Relaxed crystal structures

HgCN2 (P21/c), relaxed in r2SCAN+rVV10:
{"group": "P2_1/c", "cell": {"a": 5.494, "b": 6.996, "c": 6.749, "beta": 111.8}, "sites": [["Hg", "4e", 0.0074, 0.1133, 0.2557], ["C", "4e", 0.4335, 0.639, 0.7754], ["N", "4e", 0.183, 0.6389, 0.7097], ["N", "4e", 0.3349, 0.1369, 0.6708]]}

Ca3C3Br2 (Cmcm), relaxed in r2SCAN+rVV10:
{"group": "Cmcm", "cell": {"a": 3.891, "b": 13.818, "c": 11.685}, "sites": [["Ca", "4c", 0, 0.1265, 0.25], ["Ca", "8f", 0, 0.339, 0.0594], ["C", "4c", 0, 0.7429, 0.25], ["C", "8f", 0, 0.2664, 0.6367], ["Br", "4a", 0, 0, 0], ["Br", "4c", 0, 0.4695, 0.25]]}

RbBC4N4 (I41/a), relaxed in r2SCAN+rVV10:
{"group": "I4_1/a", "origin": 2, "cell": {"a": 7.02, "c": 14.347}, "sites": [["Rb", "4a", 0, 0.25, 0.125], ["B", "4b", 0, 0.25, 0.625], ["C", "16f", 0.1134, 0.1025, 0.6874], ["N", "16f", 0.1987, 0.4935, 0.2692]]}

RbBC4N4 (I41/a), relaxed in r2SCAN+rVV10:
{"group": "I4_1/a", "origin": 2, "cell": {"a": 7.293, "c": 14.994}, "sites": [["Rb", "4a", 0, 0.25, 0.125], ["B", "4b", 0, 0.25, 0.625], ["N", "16f", 0.0975, 0.1104, 0.6824], ["C", "16f", 0.1708, -0.0036, 0.7234]]}

Al2CS (P-3m1), relaxed in r2SCAN+rVV10:
{"group": "P-3m1", "cell": {"a": 3.489, "c": 11.678}, "sites": [["Al", "2d", "1/3", "2/3", 0.924], ["Al", "2d", "1/3", "2/3", 0.2686], ["C", "2d", "1/3", "2/3", 0.1043], ["S", "2d", "1/3", "2/3", 0.6392]]}
